Relaxed structures: P63mc CdS(11-20) on C2/c NdNbO4(110)

2 cells of CdS(11-20) on 3 of NdNbO4(110), with [0001] along [1-12]; the film is strained by +2.4% and −2.6% in the plane and +0.3% along its normal. The learned potential PET-MAD placed the film on the substrate, for up to three pairs of terminations. DFT then relaxed up to 6 Å on each side of the interface, with the rest of the substrate held and the rest of the film rigid, and the same atoms of each slab alone.

The interface (36 Cd, 24 Nb, 24 Nd, 96 O and 36 S atoms), relaxed in r2SCAN+rVV10:
216
Lattice="2.7816 6.2661 0 -12.6887 6.2661 0 0 0 51.2" pbc="T T F"
O -8.551 6.357 6.659
O -3.394 6.357 6.659
O 1.763 6.357 6.659
Nd -4.943 4.492 6.976
Nd 0.214 4.492 6.976
Nd -7.318 10.758 6.976
O -4.055 2.313 7.303
O -11.587 8.579 7.303
O -6.43 8.579 7.303
O -1.41 2.91 7.633
O -8.942 9.176 7.633
O -3.785 9.176 7.633
Nb -0.086 0.986 7.949
Nb -7.618 7.252 7.949
Nb -2.461 7.252 7.949
O -11.454 5.895 8.255
O -6.297 5.895 8.255
O -1.14 5.895 8.255
O -8.952 4.463 8.902
O -3.796 4.463 8.902
O 1.361 4.463 8.902
Nb -2.597 3.004 9.114
Nb -10.129 9.271 9.114
Nb -4.972 9.271 9.114
O -1.192 1.111 9.53
O -8.724 7.377 9.53
O -3.567 7.377 9.53
O -11.258 8.055 10.045
O -6.102 8.055 10.045
O -0.945 8.055 10.045
O -6.633 3.745 10.393
O -1.476 3.745 10.393
O -9.008 10.011 10.393
Nd -10.389 5.798 10.467
Nd -5.233 5.798 10.467
Nd -0.076 5.798 10.467
Nd -0.273 2.151 11.808
Nd -7.805 8.417 11.808
Nd -2.648 8.417 11.808
O -4.036 4.173 11.863
O 1.12 4.173 11.863
O -6.412 10.439 11.863
O -12.024 6.157 12.289
O -6.868 6.157 12.289
O -1.711 6.158 12.289
O -9.446 6.818 12.608
O -4.289 6.818 12.608
O 0.867 6.818 12.608
Nb -8.008 4.854 13.112
Nb -2.851 4.854 13.112
Nb -10.383 11.12 13.112
O -6.823 3.452 13.356
O -1.666 3.452 13.356
O -9.198 9.718 13.356
O -4.24 2.12 13.897
O 0.917 2.12 13.897
O -6.615 8.386 13.897
Nb -10.587 6.985 14.141
Nb -5.43 6.985 14.141
Nb -0.273 6.985 14.141
O -9.149 5.021 14.644
O -3.992 5.021 14.644
O 1.165 5.021 14.644
O -6.57 5.681 14.963
O -1.413 5.681 14.963
O -8.945 11.947 14.963
O -1.869 1.4 15.389
Nd -5.633 3.421 15.445
Nd -0.476 3.421 15.445
O -9.401 7.666 15.389
O -4.245 7.666 15.389
Nd -8.008 9.687 15.445
Nd -8.211 6.05 16.713
Nd -3.055 6.05 16.713
Nd 2.102 6.05 16.713
O 0.714 1.805 16.769
O -6.818 8.071 16.769
O -1.661 8.071 16.769
O -7.274 3.79 17.195
O -2.117 3.79 17.195
O -9.649 10.056 17.195
O -4.696 4.45 17.514
O 0.461 4.45 17.514
O -7.071 10.716 17.514
Nb -3.258 2.486 18.018
Nb -10.79 8.752 18.018
Nb -5.633 8.752 18.018
O -2.073 1.085 18.261
O -9.605 7.351 18.261
O -4.448 7.351 18.261
O -12.178 6.019 18.802
O -7.021 6.019 18.802
O -1.865 6.019 18.802
Nb -5.836 4.617 19.046
Nb -0.679 4.617 19.046
Nb -8.211 10.883 19.046
O -4.398 2.653 19.55
O 0.758 2.653 19.55
O -6.773 8.919 19.55
O -1.82 3.313 19.869
O -9.352 9.579 19.869
O -4.195 9.579 19.869
O -9.804 5.288 20.289
O -4.659 5.302 20.292
O 0.511 5.287 20.289
Nd -0.879 1.056 20.355
Nd -8.426 7.317 20.364
Nd -3.266 7.319 20.355
Nd -3.458 3.675 21.587
Nd -10.977 9.948 21.62
Nd -5.836 9.928 21.616
O -7.276 5.708 21.732
O -2.103 5.698 21.691
O -9.648 11.99 21.747
O -2.619 1.415 21.951
O -10.154 7.686 21.999
O -4.94 7.693 22.068
O 0.002 2.157 22.487
O -7.497 8.35 22.524
O -2.344 8.383 22.462
Nb -0.895 6.431 22.906
Nb -11.203 6.438 22.961
Nb -6.088 6.438 22.965
O -4.927 4.954 23.147
O -7.303 11.203 23.127
O 0.25 4.951 23.152
O -2.358 3.58 23.754
O -9.898 9.853 23.831
O -4.693 9.862 23.797
Nb -3.428 8.473 24.027
Nb -1.051 2.251 24.064
Nb -8.572 8.511 24.117
O -2.077 6.586 24.389
O -12.385 6.654 24.448
O -7.174 6.545 24.502
O 0.532 7.18 24.588
O -9.73 7.106 24.674
O -4.587 7.165 24.693
Nd -3.673 4.998 25.018
Nd -8.854 4.957 25.065
Nd 1.467 5.051 25.067
O -5.198 2.997 25.434
O -7.568 9.353 25.379
O -0.197 3.197 25.47
Cd -2.989 8.511 27.407
S -10.114 9.025 27.473
Cd 0.072 2.596 27.576
S -7.539 4.118 27.595
S 1.608 6.704 27.603
S -3.754 6.088 27.713
Cd -6.197 6.158 27.948
Cd -9.549 11.216 28.386
S -4.293 2.345 29.524
S -0.663 4.224 29.521
Cd 0.127 6.668 29.625
Cd -9.588 7.89 29.633
Cd -3.143 4.61 29.689
Cd -5.974 9.942 29.731
S -7.047 7.645 29.752
S -10.496 5.522 29.892
S -1.164 0.764 31.692
Cd -0.101 3.095 31.721
S -3.811 5.972 31.736
Cd -2.814 8.325 31.694
S -7.328 3.916 31.8
Cd -6.332 6.258 31.768
S -10.254 9.125 31.768
Cd -9.318 11.484 31.863
S -4.225 2.337 33.827
S -0.69 4.411 33.827
Cd -3.213 4.678 33.828
S -10.569 5.47 33.827
Cd 0.299 6.764 33.827
S -7.034 7.544 33.827
Cd -9.557 7.811 33.828
Cd -6.046 9.897 33.827
S -1.053 0.77 35.907
Cd -0.041 3.112 35.908
S -7.397 3.903 35.907
S -3.862 5.977 35.907
Cd -6.385 6.245 35.908
Cd -2.873 8.33 35.907
S -10.207 9.11 35.907
Cd -9.218 11.463 35.907
S -4.225 2.337 37.988
S -0.69 4.411 37.988
Cd -3.213 4.678 37.989
S -10.569 5.47 37.988
Cd 0.299 6.764 37.987
S -7.034 7.544 37.988
Cd -9.557 7.811 37.989
Cd -6.046 9.897 37.987
Cd -0.031 3.069 40.017
Cd -6.375 6.202 40.017
Cd -2.901 8.315 40.023
Cd -9.245 11.448 40.023
S -1.092 0.75 40.093
S -7.437 3.883 40.093
S -3.853 5.947 40.089
S -10.197 9.08 40.089
S -4.273 2.337 42.119
S -0.665 4.353 42.118
S -10.618 5.47 42.119
S -7.01 7.487 42.118
Cd -3.179 4.665 42.22
Cd 0.254 6.761 42.211
Cd -9.523 7.799 42.22
Cd -6.09 9.894 42.211
Cd 0.171 2.602 43.721
Cd -6.173 5.735 43.721
Cd -3.378 8.2 43.737
Cd -9.722 11.333 43.737
S -1.234 0.706 44.349
S -7.579 3.839 44.349
S -3.799 5.866 44.333
S -10.144 8.999 44.333

The strained slab of P63mc CdS(11-20) alone (36 Cd and 36 S atoms), relaxed in r2SCAN+rVV10:
72
Lattice="2.7816 6.2661 0 -12.6887 6.2661 0 0 0 30.24" pbc="T T F"
S -1.22 0.722 6.679
S -7.564 3.854 6.679
S -3.785 5.88 6.695
S -10.129 9.013 6.695
Cd 0.187 2.617 7.308
Cd -6.158 5.75 7.308
Cd -3.365 8.215 7.291
Cd -9.71 11.347 7.291
Cd -3.166 4.68 8.809
Cd 0.268 6.777 8.816
Cd -9.51 7.812 8.809
Cd -6.076 9.909 8.816
S -4.261 2.351 8.909
S -0.653 4.369 8.911
S -10.606 5.484 8.909
S -6.997 7.502 8.911
S -1.079 0.765 10.935
S -7.423 3.897 10.936
S -3.84 5.961 10.941
S -10.185 9.093 10.941
Cd -0.018 3.084 11.01
Cd -6.362 6.216 11.011
Cd -2.888 8.329 11.004
Cd -9.233 11.462 11.004
S -4.212 2.35 13.039
S -0.678 4.424 13.039
Cd -3.2 4.692 13.04
S -10.557 5.484 13.039
Cd 0.311 6.777 13.039
S -7.022 7.557 13.039
Cd -9.545 7.825 13.04
Cd -6.033 9.91 13.039
S -1.04 0.784 15.119
Cd -0.028 3.125 15.12
S -7.385 3.917 15.119
S -3.85 5.991 15.119
Cd -6.373 6.258 15.12
Cd -2.861 8.344 15.119
S -10.194 9.124 15.119
Cd -9.205 11.477 15.119
S -4.212 2.35 17.2
S -0.678 4.424 17.199
Cd -3.2 4.692 17.201
S -10.557 5.484 17.2
Cd 0.311 6.777 17.199
S -7.022 7.557 17.199
Cd -9.545 7.825 17.201
Cd -6.033 9.91 17.199
Cd -0.018 3.082 19.228
Cd -6.363 6.215 19.228
Cd -2.889 8.329 19.235
Cd -9.233 11.462 19.235
S -1.08 0.764 19.305
S -7.424 3.897 19.305
S -3.84 5.961 19.3
S -10.185 9.094 19.3
S -4.261 2.35 21.331
S -0.653 4.367 21.329
S -10.605 5.484 21.331
S -6.997 7.5 21.329
Cd -3.166 4.679 21.431
Cd 0.267 6.775 21.423
Cd -9.511 7.812 21.431
Cd -6.078 9.908 21.423
Cd 0.184 2.615 22.932
Cd -6.161 5.748 22.932
Cd -3.365 8.214 22.948
Cd -9.71 11.347 22.948
S -3.787 5.88 23.545
S -10.131 9.013 23.545
S -1.222 0.719 23.561
S -7.566 3.852 23.561
